Relaxed structures from a DFT study of interstitial F in amorphous In-Ga-Zn oxide (In:Ga:Zn = 1:3:6)

They can include metastable forms and reference structures, such as a clean host or a free molecule. Learned potentials proposed many of the starting structures, and made any amorphous part.

A periodic cell (FGa21In7O84Zn42, charge -1), relaxed in r2SCAN:
155
Lattice="12.3828 0 0 0 12.3828 0 0 0 12.3828" pbc="T T T"
Zn 0.257 3.897 0.208
O 0.296 1.994 0.342
O 10.66 3.885 0.258
O 2.991 5.491 0.597
O 0.724 7.557 0.583
O 3.865 3.041 0.655
O 11.676 9.908 0.73
Ga 5.06 1.68 0.832
Ga 1.087 9.37 0.782
Ga 7.706 10.137 0.761
Zn 10.427 8.449 0.885
Zn 11.226 11.789 0.931
O 9.819 6.679 0.995
O 2.453 0.066 1.149
O 6.852 2.123 1.086
Ga 5.425 8.757 1.242
O 9.951 0.8 1.299
Zn 7.444 3.925 1.318
Zn 4.649 6.051 1.319
Zn 8.044 0.572 1.382
Ga 1.174 1.252 1.729
O 7.206 8.397 1.778
Zn 2.549 4.128 1.924
O 0.282 4.923 1.994
Zn 8.176 6.512 2.041
Zn 10.756 4.325 2.148
O 6.245 5.282 2.159
Ga 0.385 6.731 2.197
O 7.782 11.212 2.246
O 1.935 9.746 2.304
O 4.79 10.188 2.442
O 12.31 0.089 2.487
Zn 3.725 11.783 2.525
O 4.759 1.136 2.587
O 8.856 4.425 2.605
O 4.672 7.589 2.571
O 1.825 2.559 2.919
O 11.421 7.753 3.063
Zn 10.604 0.921 3.223
Zn 3.27 8.741 3.338
Zn 1.075 11.173 3.361
Zn 6.474 1.565 3.529
O 1.67 7.146 3.47
Zn 6.369 10.762 3.486
O 10.968 2.904 3.63
O 3.606 4.567 3.571
O 8.425 1.56 3.674
Zn 6.417 7.769 3.718
Zn 3.68 2.321 3.753
Ga 5.457 4.816 3.758
Ga 9.125 3.227 4.012
O 8.326 7.035 3.959
O 2.594 12.092 4.103
Zn 0.428 3.021 4.346
Ga 10.103 7.428 4.298
O 5.727 3.146 4.424
Zn 2.276 5.662 4.495
Zn 0.528 8.389 4.453
O 0.22 10.216 4.744
O 10.162 12.081 4.677
O 6.415 12.329 4.666
O 6.542 9.33 4.861
O 5.984 6.089 5
Zn 8.31 12.347 5.08
O 3.195 9.088 5.241
Ga 10.955 10.623 5.334
O 10.314 5.955 5.362
O 9.976 8.979 5.362
O 0.581 1.483 5.524
Ga 2.197 0.618 5.616
O 3.763 1.658 5.631
O 8.465 3.833 5.551
O 1.074 4.472 5.587
In 8.052 5.853 5.823
Zn 4.929 9.489 5.948
Zn 8.123 9.333 6.027
Zn 5.253 0.335 6.147
O 2.892 6.295 6.244
Zn 5.051 3.057 6.268
O 0.281 7.716 6.313
Zn 4.8 6.271 6.516
In 11.871 5.625 6.707
O 8.395 11.197 6.748
In 2.29 8.198 6.896
O 6.332 1.827 7.139
O 7.833 7.636 7.079
O 5.217 11.028 7.126
Zn 12.316 2.095 7.192
Zn 7.962 2.964 7.179
Ga 2.35 4.639 7.178
Zn 11.053 8.547 7.212
O 11.269 10.494 7.192
O 4.294 4.436 7.37
O 4.862 8.024 7.381
O 2.143 12.343 7.354
O 7.411 4.918 7.746
Zn 0.616 11.198 7.723
O 11.372 3.716 7.812
Zn 9.944 12.071 7.876
O 9.208 1.698 7.999
O 10.586 6.828 8.035
O 1.724 2.966 8.083
Zn 6.986 11.079 8.079
O 1.132 5.651 8.189
O 11.829 0.475 8.311
Ga 6.462 7.991 8.307
O 2.079 9.75 8.294
Zn 3.677 11.231 8.296
O 4.24 0.831 8.552
Zn 8.848 5.979 8.674
Ga 2.59 1.498 8.752
Ga 5.861 1.517 8.937
Zn 5.702 4.685 8.932
Ga 10.123 2.827 9.1
O 7.13 9.455 9.182
In 0.369 4.238 9.508
O 6.005 6.737 9.6
O 9.296 11.315 9.567
O 6.676 12.356 9.63
Zn 11.475 7.259 9.705
O 6.296 3.02 9.804
O 9.362 4.375 9.787
O 11.134 9.078 9.82
O 1.666 0.489 10.033
Ga 12.235 0.794 10.106
Zn 2.67 9.332 10.138
In 9.013 9.285 10.15
O 11.637 2.54 10.216
O 4.069 10.804 10.275
F 3.323 2.469 10.36
O 4.359 4.979 10.432
O 8.794 7.112 10.38
Ga 8.421 0.174 10.542
O 2.8 7.496 10.569
Ga 4.448 6.775 10.688
Zn 7.852 3.394 10.801
O 11.878 5.833 10.788
O 9.087 1.841 10.852
Zn 11.905 10.29 11.021
O 1.56 4.363 11.222
Ga 5.774 11.4 11.176
Zn 7.117 6.673 11.347
O 11.485 12.116 11.352
Ga 3.361 3.968 11.545
O 1.541 10.183 11.539
In 9.876 5.519 11.609
In 2.802 12.047 11.561
Zn 1.595 6.363 11.686
O 4.779 0.381 11.954
O 7.767 4.926 12.03
O 7.563 11.877 12.013
O 5.403 7.22 12.241
O 9.128 9.486 12.218
O 6.016 9.886 12.245
Zn 10.605 1.973 12.253

A periodic cell (FGa21In7O84Zn42, charge -1), relaxed in HSE06:
155
Lattice="12.3828 0 0 0 12.3828 0 0 0 12.3828" pbc="T T T"
Zn 0.246 3.901 0.187
O 0.294 2 0.347
O 10.652 3.881 0.257
O 3.01 5.486 0.593
O 0.734 7.553 0.589
O 3.861 3.04 0.652
O 11.673 9.902 0.732
Ga 5.047 1.678 0.843
Ga 1.08 9.364 0.783
Ga 7.692 10.14 0.758
Zn 10.403 8.456 0.866
Zn 11.241 11.798 0.931
O 9.799 6.687 0.968
O 2.44 0.065 1.141
O 6.835 2.117 1.122
Ga 5.429 8.767 1.247
O 9.95 0.797 1.3
Zn 7.442 3.922 1.318
Zn 4.665 6.067 1.313
Zn 8.047 0.566 1.362
Ga 1.175 1.258 1.727
O 7.204 8.407 1.783
Zn 2.565 4.127 1.93
O 0.288 4.919 1.979
Zn 10.768 4.294 2.148
Zn 8.188 6.498 2.051
O 6.247 5.277 2.166
Ga 0.387 6.721 2.193
O 7.775 11.214 2.233
O 1.926 9.748 2.299
O 4.783 10.194 2.436
O 12.312 0.099 2.485
Zn 3.708 11.786 2.531
O 4.747 1.13 2.588
O 8.864 4.417 2.601
O 4.672 7.6 2.562
O 1.828 2.555 2.922
O 11.411 7.713 3.067
Zn 10.594 0.921 3.224
Zn 3.27 8.753 3.332
Zn 1.067 11.175 3.363
Zn 6.474 1.57 3.527
O 1.663 7.141 3.466
Zn 6.368 10.761 3.476
O 10.968 2.907 3.642
O 3.604 4.587 3.571
O 8.43 1.571 3.691
Zn 6.42 7.771 3.713
Zn 3.682 2.315 3.758
Ga 5.451 4.817 3.758
Ga 9.127 3.234 4.016
O 8.328 7.023 3.963
O 2.583 12.085 4.117
Ga 10.1 7.411 4.308
Zn 0.436 3.016 4.355
O 5.701 3.146 4.417
Zn 0.501 8.376 4.433
Zn 2.279 5.676 4.51
O 0.201 10.202 4.723
O 10.159 12.067 4.669
O 6.419 12.33 4.655
O 6.54 9.331 4.853
O 5.981 6.084 4.998
Zn 8.312 12.355 5.084
O 3.21 9.081 5.242
Ga 10.95 10.617 5.33
O 10.312 5.955 5.383
O 9.979 8.971 5.354
O 0.592 1.491 5.54
O 8.449 3.845 5.541
Ga 2.198 0.617 5.625
O 3.763 1.646 5.631
O 1.076 4.48 5.598
In 8.041 5.853 5.824
Zn 8.124 9.329 6.014
Zn 4.941 9.483 5.965
Zn 5.266 0.332 6.138
Zn 5.038 3.048 6.269
O 2.881 6.311 6.264
O 0.283 7.709 6.3
Zn 4.79 6.28 6.509
In 11.872 5.622 6.713
O 8.394 11.193 6.747
In 2.272 8.215 6.869
O 6.33 1.83 7.136
O 7.842 7.63 7.065
O 5.22 11.035 7.132
Zn 12.334 2.093 7.215
Zn 7.963 2.971 7.176
Ga 2.341 4.647 7.184
Zn 11.053 8.537 7.183
O 11.274 10.491 7.181
O 4.282 4.441 7.36
O 4.892 8.02 7.381
O 2.143 12.347 7.363
O 7.418 4.928 7.74
Zn 0.618 11.199 7.726
O 11.383 3.722 7.817
Zn 9.947 12.064 7.884
O 9.219 1.712 7.997
O 10.595 6.828 8.029
O 1.726 2.97 8.094
Zn 6.991 11.07 8.089
O 1.12 5.645 8.192
O 11.835 0.47 8.328
Ga 6.484 7.975 8.303
O 2.078 9.737 8.283
Zn 3.682 11.248 8.301
O 4.236 0.846 8.557
Zn 8.86 5.972 8.676
Ga 2.592 1.508 8.768
Ga 5.862 1.514 8.928
Zn 5.694 4.68 8.93
Ga 10.14 2.833 9.092
O 7.154 9.436 9.172
In 0.367 4.251 9.514
O 6.014 6.731 9.597
O 9.28 11.313 9.568
O 6.668 12.358 9.633
Zn 11.45 7.254 9.707
O 6.305 3.016 9.782
O 9.367 4.366 9.786
O 11.12 9.075 9.848
O 1.675 0.503 10.052
Ga 12.245 0.8 10.115
Zn 2.669 9.335 10.131
O 11.649 2.544 10.206
In 9.014 9.284 10.153
O 4.061 10.815 10.282
F 3.323 2.493 10.358
O 4.372 4.985 10.447
O 8.807 7.109 10.377
Ga 8.413 0.172 10.539
O 2.828 7.504 10.573
Ga 4.468 6.777 10.69
Zn 7.86 3.386 10.78
O 11.853 5.821 10.783
O 9.087 1.83 10.853
Zn 11.904 10.289 11.036
O 1.561 4.384 11.22
Ga 5.764 11.415 11.187
Zn 7.128 6.658 11.339
O 11.494 12.12 11.352
O 1.543 10.176 11.544
Ga 3.361 3.983 11.552
In 9.871 5.506 11.61
In 2.797 12.037 11.567
Zn 1.635 6.377 11.699
O 4.765 0.384 11.963
O 7.772 4.91 12.024
O 7.55 11.883 12.005
O 5.42 7.228 12.236
O 9.108 9.496 12.209
O 6.006 9.897 12.248
Zn 10.601 1.97 12.254
